Relaxed structures from a DFT study of the midpoint of the slip by 1/6[11-2] on (111) in a random fcc Cu0.917Pd0.083 alloy

They can include metastable forms and reference structures, such as a clean host or a free molecule. Learned potentials proposed many of the starting structures, and made any amorphous part.

The alloy (Cu66Pd6), relaxed in r2SCAN with the slip held at 50% of its length:
72
Lattice="7.6581 -4.4214 0 0 8.8428 0 0.6382 0.3685 12.5577" pbc="T T T"
Cu 1.271 0.739 1.025
Cu 3.857 0.732 1.048
Cu 2.561 2.957 1.042
Pd 1.272 5.182 1.041
Cu 5.119 -1.498 1.082
Cu 7.64 -1.508 1.056
Cu 2.586 -1.424 1.056
Cu 6.361 0.716 1.094
Cu 5.103 2.959 1.091
Cu 7.656 2.993 1.076
Cu 6.383 5.146 1.055
Cu 3.868 5.167 1.053
Cu 7.619 -2.963 3.14
Cu 3.857 -0.759 3.14
Cu 6.381 -0.746 3.142
Pd 2.552 1.475 3.146
Cu 5.143 1.474 3.145
Cu 1.224 3.684 3.145
Cu 3.863 3.716 3.111
Cu 6.379 3.685 3.15
Cu 2.576 5.938 3.142
Cu 1.253 8.076 3.13
Cu 7.641 1.481 3.179
Cu 5.113 5.894 3.151
Cu 6.381 -2.21 5.224
Cu 2.512 -0.055 5.211
Cu 5.12 -0.013 5.189
Cu 7.617 -0.007 5.232
Cu 3.873 2.215 5.219
Cu 6.378 2.211 5.23
Pd 2.553 4.418 5.227
Cu 5.141 4.435 5.223
Cu 7.644 4.414 5.216
Cu 1.242 6.644 5.227
Cu 3.851 6.662 5.239
Cu 1.238 2.178 5.267
Cu 5.123 -1.498 7.322
Cu 7.649 -1.476 7.315
Cu 1.215 0.718 7.314
Pd 3.791 0.706 7.282
Cu 6.398 0.724 7.291
Cu 7.639 2.945 7.292
Cu 5.106 2.984 7.291
Cu 1.255 5.149 7.321
Cu 3.847 5.168 7.342
Cu 6.376 5.174 7.292
Cu 2.513 7.314 7.307
Cu 2.528 2.95 7.355
Cu 7.719 1.462 9.328
Cu 6.4 3.754 9.331
Cu 7.646 -2.939 9.389
Cu 3.793 -0.789 9.421
Cu 6.408 -0.757 9.413
Cu 2.494 1.466 9.423
Cu 1.28 3.671 9.389
Cu 3.824 3.708 9.402
Cu 2.548 5.882 9.386
Cu 5.102 5.907 9.4
Cu 1.26 8.102 9.377
Pd 5.133 1.488 9.472
Cu 7.027 -1.867 11.541
Cu 4.487 -1.842 11.548
Cu 0.685 0.411 11.518
Cu 3.227 0.396 11.528
Cu 1.919 2.6 11.537
Pd 7.031 2.58 11.509
Cu 0.633 4.749 11.489
Cu 3.206 4.806 11.499
Cu 5.739 4.812 11.524
Cu 1.983 7.054 11.491
Cu 5.749 0.297 11.613
Cu 4.424 2.619 11.606

The alloy (Cu66Pd6), relaxed in r2SCAN with the slip held at 50% of its length:
72
Lattice="7.6581 -4.4214 0 0 8.8428 0 -0.6382 0.3685 12.5673" pbc="T T T"
Cu 6.966 -1.065 1.149
Cu 1.982 3.344 1.148
Cu 0.641 5.546 1.147
Cu 4.459 -1.103 1.193
Cu 3.254 1.103 1.205
Cu 5.749 1.107 1.213
Cu 4.496 3.311 1.183
Cu 7.02 3.285 1.236
Cu 3.202 5.523 1.176
Cu 5.714 5.537 1.171
Cu 1.942 7.713 1.175
Pd 0.676 1.159 1.272
Cu 5.735 4.049 3.236
Cu 4.46 -2.572 3.26
Cu 6.954 -2.564 3.288
Cu 3.198 -0.363 3.274
Cu 5.697 -0.352 3.282
Cu 1.971 1.831 3.347
Cu 4.477 1.851 3.28
Cu 7.011 1.866 3.29
Pd 0.636 4.046 3.254
Cu 3.23 4.052 3.255
Cu 1.945 6.277 3.256
Cu 0.68 8.43 3.291
Cu 3.197 -1.818 5.329
Cu 5.731 2.548 5.349
Cu 4.451 4.786 5.308
Cu 5.714 -1.8 5.361
Cu 1.951 0.365 5.379
Cu 4.456 0.388 5.367
Cu 6.995 0.376 5.389
Cu 0.647 2.593 5.406
Cu 3.19 2.582 5.364
Cu 1.918 4.78 5.355
Pd 7.027 4.78 5.361
Cu 0.671 6.951 5.359
Cu 5.762 -3.261 7.434
Cu 1.903 -1.084 7.439
Cu 4.473 -1.06 7.449
Cu 7.012 -1.093 7.448
Cu 4.451 3.262 7.382
Cu 7.044 3.262 7.43
Cu 0.65 1.11 7.484
Cu 3.18 1.101 7.456
Cu 5.734 1.105 7.456
Cu 1.892 3.281 7.46
Cu 0.609 5.511 7.451
Pd 3.196 5.523 7.452
Cu 7.023 -2.537 9.51
Cu 0.671 -0.386 9.504
Cu 3.186 -0.375 9.535
Cu 5.739 -0.36 9.533
Cu 1.903 1.823 9.545
Cu 4.43 1.794 9.54
Cu 7.027 1.809 9.537
Pd 5.693 4.023 9.461
Cu 0.631 4.055 9.52
Cu 4.46 -2.532 9.567
Cu 3.132 4.016 9.558
Cu 1.9 6.269 9.552
Cu 3.188 -1.835 11.627
Cu 5.723 -1.811 11.609
Cu 1.964 0.367 11.626
Cu 4.474 0.364 11.632
Cu 7.026 0.365 11.601
Cu 5.725 2.535 11.645
Cu 0.655 2.618 11.58
Cu 3.181 2.579 11.626
Cu 1.908 4.801 11.6
Cu 4.411 4.8 11.625
Pd 7.027 4.776 11.618
Cu 0.666 6.969 11.6

The alloy (Cu66Pd6), relaxed in r2SCAN with the slip held at 50% of its length:
72
Lattice="7.6581 -4.4214 0 0 8.8428 0 0 -0.7369 12.5665" pbc="T T T"
Cu 2.614 3.003 1.049
Cu 2.58 -1.511 1.107
Cu 5.099 -1.463 1.11
Cu 7.62 -1.434 1.051
Cu 3.88 0.75 1.139
Cu 6.384 0.735 1.121
Cu 5.126 2.958 1.092
Cu 1.283 5.15 1.131
Cu 3.838 5.17 1.122
Cu 0.001 7.315 1.135
Cu 6.35 -3.662 1.154
Pd 1.326 0.765 1.207
Cu 6.35 -1.464 3.244
Cu 3.861 2.934 3.226
Cu 6.362 2.938 3.221
Pd 1.279 2.952 3.225
Cu 1.307 7.368 3.224
Cu 7.598 -3.691 3.302
Cu 3.842 -1.473 3.255
Cu 5.119 0.73 3.27
Cu 7.649 0.784 3.261
Cu 2.579 5.192 3.256
Cu 5.093 5.16 3.267
Cu 2.612 0.7 3.359
Cu 6.357 -2.903 5.35
Cu 5.098 -0.722 5.346
Cu 6.368 1.44 5.334
Cu 2.556 3.68 5.339
Cu 5.085 3.678 5.297
Cu 1.306 5.853 5.336
Cu 3.835 5.921 5.322
Cu 2.586 -0.748 5.368
Cu 7.635 -0.724 5.362
Cu 1.284 1.492 5.389
Cu 3.829 1.478 5.354
Pd 0.007 8.085 5.351
Cu 5.112 -2.165 7.433
Cu 7.652 -2.194 7.432
Cu 3.818 -0.005 7.437
Cu 6.373 -0.003 7.436
Cu 2.531 2.177 7.445
Cu 5.091 2.157 7.37
Cu 1.248 4.406 7.432
Pd 3.833 4.419 7.444
Cu 6.401 4.478 7.42
Cu 0.023 6.575 7.421
Cu 2.536 6.652 7.427
Cu 1.288 0.005 7.469
Pd 6.33 2.924 9.45
Cu 3.824 -1.484 9.511
Cu 6.379 -1.467 9.514
Cu 2.541 0.718 9.527
Cu 5.072 0.685 9.511
Cu 0.005 0.783 9.493
Cu 1.27 2.95 9.51
Cu 3.769 2.911 9.548
Cu 0.008 5.124 9.519
Cu 2.532 5.165 9.545
Cu 1.306 7.35 9.496
Cu 5.1 5.204 9.555
Cu 6.36 -2.912 11.595
Cu 2.601 -0.749 11.593
Cu 5.108 -0.745 11.601
Cu 6.365 1.426 11.608
Cu 1.299 1.515 11.576
Cu 3.836 1.459 11.593
Cu 0.003 3.692 11.588
Cu 2.546 3.701 11.594
Cu 5.056 3.693 11.621
Cu 1.291 5.863 11.608
Cu 3.827 5.898 11.604
Pd -0.001 8.109 11.606

The alloy (Cu66Pd6), relaxed in r2SCAN with the slip held at 50% of its length:
72
Lattice="7.6581 -4.4214 0 0 8.8428 0 0.6382 0.3685 12.5574" pbc="T T T"
Cu 5.096 -1.469 1.099
Cu 7.625 -1.442 1.077
Cu 3.892 0.749 1.116
Cu 6.392 0.734 1.111
Cu 7.659 2.905 1.125
Cu 2.611 2.987 1.092
Cu 5.13 2.952 1.099
Cu 1.28 5.167 1.087
Cu 3.829 5.164 1.094
Cu 6.335 5.171 1.116
Cu 2.578 7.345 1.089
Pd 1.332 0.776 1.18
Cu 7.563 -2.938 3.17
Cu 3.819 -0.721 3.179
Cu 6.319 -0.73 3.183
Cu 5.133 1.485 3.19
Cu 7.652 1.481 3.202
Pd 1.279 3.675 3.229
Cu 3.895 3.698 3.17
Cu 6.402 3.68 3.175
Cu 2.585 5.917 3.163
Cu 5.082 5.905 3.165
Cu 1.298 8.043 3.172
Cu 2.623 1.478 3.287
Cu 4.477 -1.823 5.286
Cu 7.009 -1.796 5.322
Pd 0.66 0.373 5.296
Cu 5.747 0.386 5.334
Cu 4.443 2.568 5.312
Cu 6.996 2.555 5.318
Cu 3.161 4.768 5.283
Cu 5.715 4.779 5.265
Cu 1.941 6.957 5.323
Cu 3.247 0.356 5.367
Cu 1.94 2.594 5.428
Cu 0.612 4.814 5.398
Cu 5.72 3.262 7.342
Cu 7.041 -3.268 7.388
Cu 3.18 -1.088 7.408
Cu 5.752 -1.064 7.41
Cu 4.461 1.102 7.426
Cu 7.007 1.112 7.435
Cu 0.63 3.328 7.432
Cu 3.175 3.285 7.442
Cu 1.889 5.516 7.426
Pd 4.467 5.521 7.404
Cu 0.66 7.694 7.386
Cu 1.926 1.102 7.46
Pd 6.969 4.026 9.424
Cu 5.739 -2.537 9.525
Cu 1.947 -0.393 9.475
Cu 4.463 -0.378 9.493
Cu 7.015 -0.36 9.501
Cu 3.178 1.827 9.516
Cu 5.705 1.795 9.503
Cu 0.641 1.886 9.479
Cu 4.409 4.022 9.529
Cu 1.906 4.056 9.501
Cu 0.646 6.232 9.502
Cu 3.176 6.265 9.524
Cu 4.466 -1.842 11.58
Cu 7 -1.806 11.579
Pd 0.64 0.37 11.581
Cu 3.242 0.36 11.569
Cu 5.747 0.361 11.583
Cu 7.001 2.532 11.593
Cu 1.935 2.628 11.566
Cu 4.47 2.573 11.589
Cu 0.637 4.795 11.575
Cu 3.185 4.795 11.582
Cu 5.694 4.793 11.594
Cu 1.931 6.969 11.58

The alloy (Cu66Pd6), relaxed in r2SCAN with the slip held at 50% of its length:
72
Lattice="7.6581 -4.4214 0 0 8.8428 0 -0.6382 0.3685 12.5653" pbc="T T T"
Cu -0.04 2.969 1.041
Cu 5.1 -1.469 1.077
Cu 3.895 0.745 1.085
Cu 6.395 0.736 1.09
Cu 2.615 2.981 1.052
Cu 5.129 2.954 1.08
Cu 1.278 5.175 1.057
Cu 3.827 5.167 1.087
Cu 6.34 5.175 1.113
Cu 0.001 7.335 1.124
Cu 2.576 7.346 1.082
Pd 1.327 0.769 1.159
Cu 3.839 -0.727 3.148
Cu 5.096 -2.939 3.157
Cu 6.342 -0.719 3.158
Cu -0.056 1.477 3.19
Cu 2.609 1.457 3.235
Cu 5.122 1.487 3.165
Pd 1.271 3.671 3.153
Cu 3.871 3.687 3.154
Cu 6.373 3.681 3.157
Cu -0.012 5.921 3.193
Cu 2.573 5.912 3.161
Cu 1.306 8.065 3.201
Cu 3.845 -2.188 5.198
Cu 6.35 -2.155 5.235
Cu 5.104 0.022 5.24
Cu 3.828 2.201 5.241
Cu 2.558 4.394 5.237
Cu 5.061 4.435 5.236
Pd 0.004 0 5.296
Cu 2.607 -0.025 5.264
Cu 1.286 2.215 5.314
Cu 6.356 2.195 5.267
Cu -0.021 4.435 5.286
Cu 1.311 6.581 5.275
Cu 5.798 -3.301 7.337
Cu 4.458 3.259 7.335
Cu 1.885 -1.071 7.397
Cu 4.478 -1.07 7.375
Cu 7.018 -1.101 7.398
Cu 3.171 1.106 7.393
Cu 5.733 1.091 7.401
Cu 1.893 3.302 7.419
Cu 7.03 3.259 7.426
Cu 0.596 5.525 7.419
Pd 3.196 5.533 7.392
Cu 0.651 1.126 7.476
Pd 5.682 4.035 9.427
Cu 4.465 -2.535 9.508
Cu 7.02 -2.536 9.466
Cu 3.192 -0.381 9.47
Cu 5.741 -0.368 9.476
Cu 1.912 1.831 9.504
Cu 4.435 1.79 9.474
Cu 7.02 1.806 9.502
Cu 3.131 4.024 9.514
Cu 0.63 4.055 9.481
Cu 1.897 6.267 9.511
Cu 0.67 8.454 9.477
Cu 0.661 2.624 11.548
Pd 7.017 -4.049 11.577
Cu 3.188 -1.841 11.569
Cu 5.72 -1.808 11.562
Cu 1.968 0.359 11.556
Cu 4.475 0.359 11.563
Cu 7.018 0.368 11.559
Cu 5.727 2.533 11.587
Cu 3.203 2.572 11.568
Cu 1.908 4.797 11.567
Cu 4.413 4.799 11.593
Cu 0.653 6.972 11.573

The alloy (Cu66Pd6), relaxed in r2SCAN with the slip held at 50% of its length:
72
Lattice="7.6581 -4.4214 0 0 8.8428 0 0 -0.7369 12.5664" pbc="T T T"
Cu 7.624 -1.444 1.038
Cu 2.615 2.98 1.033
Cu 1.286 5.176 1.039
Cu 6.339 -3.669 1.095
Cu 2.577 -1.494 1.071
Cu 5.101 -1.467 1.082
Cu 3.888 0.744 1.066
Cu 6.394 0.735 1.075
Pd 1.32 0.768 1.134
Cu 5.126 2.948 1.055
Cu 3.832 5.166 1.076
Cu 0 7.332 1.096
Cu 5.116 1.478 3.144
Pd 1.28 3.681 3.145
Cu 3.871 3.687 3.135
Cu 6.371 3.675 3.118
Cu 2.582 5.914 3.148
Cu 5.098 -2.935 3.158
Cu 7.598 -2.933 3.167
Cu 1.306 -0.78 3.173
Cu 3.834 -0.729 3.15
Cu 6.341 -0.722 3.165
Cu 2.605 1.46 3.208
Cu 7.649 1.493 3.16
Pd 7.654 -4.422 5.244
Cu 3.838 -2.186 5.218
Cu 5.097 0.018 5.242
Cu 3.824 2.212 5.217
Cu 6.373 2.174 5.212
Cu 2.563 4.417 5.246
Cu 5.085 4.425 5.198
Cu 1.31 6.581 5.236
Cu 6.353 -2.176 5.264
Cu 2.587 0.003 5.25
Cu 7.639 0 5.281
Cu 1.283 2.222 5.282
Cu 5.081 2.907 7.212
Cu 7.644 -1.481 7.344
Cu 2.551 -1.43 7.303
Cu 5.113 -1.414 7.329
Cu 6.374 0.742 7.338
Cu 3.822 0.755 7.331
Cu 2.523 2.913 7.314
Cu 0.037 7.314 7.277
Cu 6.393 -3.687 7.389
Cu 1.287 0.736 7.367
Cu 1.252 5.14 7.354
Pd 3.83 5.166 7.367
Cu 3.781 2.949 9.433
Pd 6.331 2.921 9.374
Cu 1.302 7.355 9.423
Cu 3.818 -1.495 9.458
Cu 6.373 -1.484 9.472
Cu 2.551 0.73 9.476
Cu 5.072 0.667 9.471
Cu 7.653 0.692 9.48
Cu 0.015 0.795 9.471
Cu 1.275 2.956 9.463
Cu 2.521 5.158 9.535
Cu 5.104 5.197 9.558
Cu 2.599 -0.742 11.532
Cu 1.302 1.521 11.535
Cu 3.838 1.474 11.533
Cu 0.001 3.685 11.546
Pd 7.651 3.683 11.547
Cu 6.365 -2.911 11.575
Cu 5.11 -0.749 11.556
Cu 6.363 1.427 11.562
Cu 2.556 3.687 11.55
Cu 5.055 3.682 11.571
Cu 1.285 5.871 11.56
Cu 3.823 5.901 11.578

The alloy (Cu66Pd6), relaxed in r2SCAN with the slip held at 50% of its length:
72
Lattice="7.6581 -4.4214 0 0 8.8428 0 0.6382 0.3685 12.5564" pbc="T T T"
Cu 7.621 -1.453 1.006
Cu 2.612 2.982 1.027
Cu 1.281 5.183 1.026
Cu 5.106 -1.472 1.059
Cu 3.893 0.74 1.066
Cu 6.398 0.728 1.082
Pd 1.314 0.764 1.092
Cu 5.122 2.946 1.071
Cu 7.661 2.922 1.076
Cu 3.826 5.172 1.084
Cu 6.348 5.174 1.071
Cu 2.577 7.352 1.056
Cu 7.606 -2.939 3.142
Cu 3.838 -0.732 3.136
Cu 6.34 -0.726 3.144
Pd 1.272 3.683 3.125
Cu 3.866 3.684 3.139
Cu 6.373 3.677 3.107
Cu 2.578 5.916 3.14
Cu 5.102 5.901 3.141
Cu 1.311 8.067 3.15
Cu 2.604 1.46 3.193
Cu 5.115 1.478 3.151
Cu 7.646 1.503 3.151
Cu 6.358 -2.174 5.225
Cu 2.59 -0.003 5.231
Cu 5.096 0.014 5.229
Cu 7.63 0.012 5.249
Cu 3.832 2.215 5.238
Cu 6.364 2.182 5.222
Cu 2.555 4.415 5.229
Cu 5.089 4.414 5.189
Pd 7.663 4.412 5.225
Cu 1.3 6.587 5.225
Cu 3.837 6.654 5.196
Cu 1.291 2.224 5.261
Cu 7.649 -1.456 7.291
Cu 5.114 -1.436 7.31
Cu 1.294 0.742 7.329
Cu 3.82 0.732 7.314
Cu 6.368 0.739 7.318
Cu 2.532 2.913 7.324
Cu 5.105 2.905 7.292
Cu 7.666 2.901 7.307
Cu 1.242 5.149 7.316
Pd 3.836 5.154 7.33
Cu 6.397 5.195 7.313
Cu 2.543 7.384 7.284
Cu 7.662 -2.878 9.318
Cu 1.324 8.066 9.319
Cu 3.821 -0.757 9.385
Cu 6.371 -0.719 9.382
Cu 2.527 1.448 9.4
Cu 5.057 1.426 9.4
Cu 7.656 1.445 9.405
Cu 3.764 3.64 9.436
Cu 1.257 3.686 9.379
Pd 6.369 3.681 9.428
Cu 2.532 5.884 9.422
Cu 5.112 5.939 9.453
Cu 6.987 -1.823 11.505
Pd 0.607 0.356 11.455
Cu 3.25 0.373 11.512
Cu 5.761 0.36 11.537
Cu 1.95 2.628 11.497
Cu 4.487 2.574 11.54
Cu 0.649 4.784 11.523
Cu 3.196 4.808 11.538
Cu 1.925 6.984 11.526
Cu 4.455 -1.827 11.553
Cu 7.008 2.51 11.599
Cu 5.674 4.801 11.61
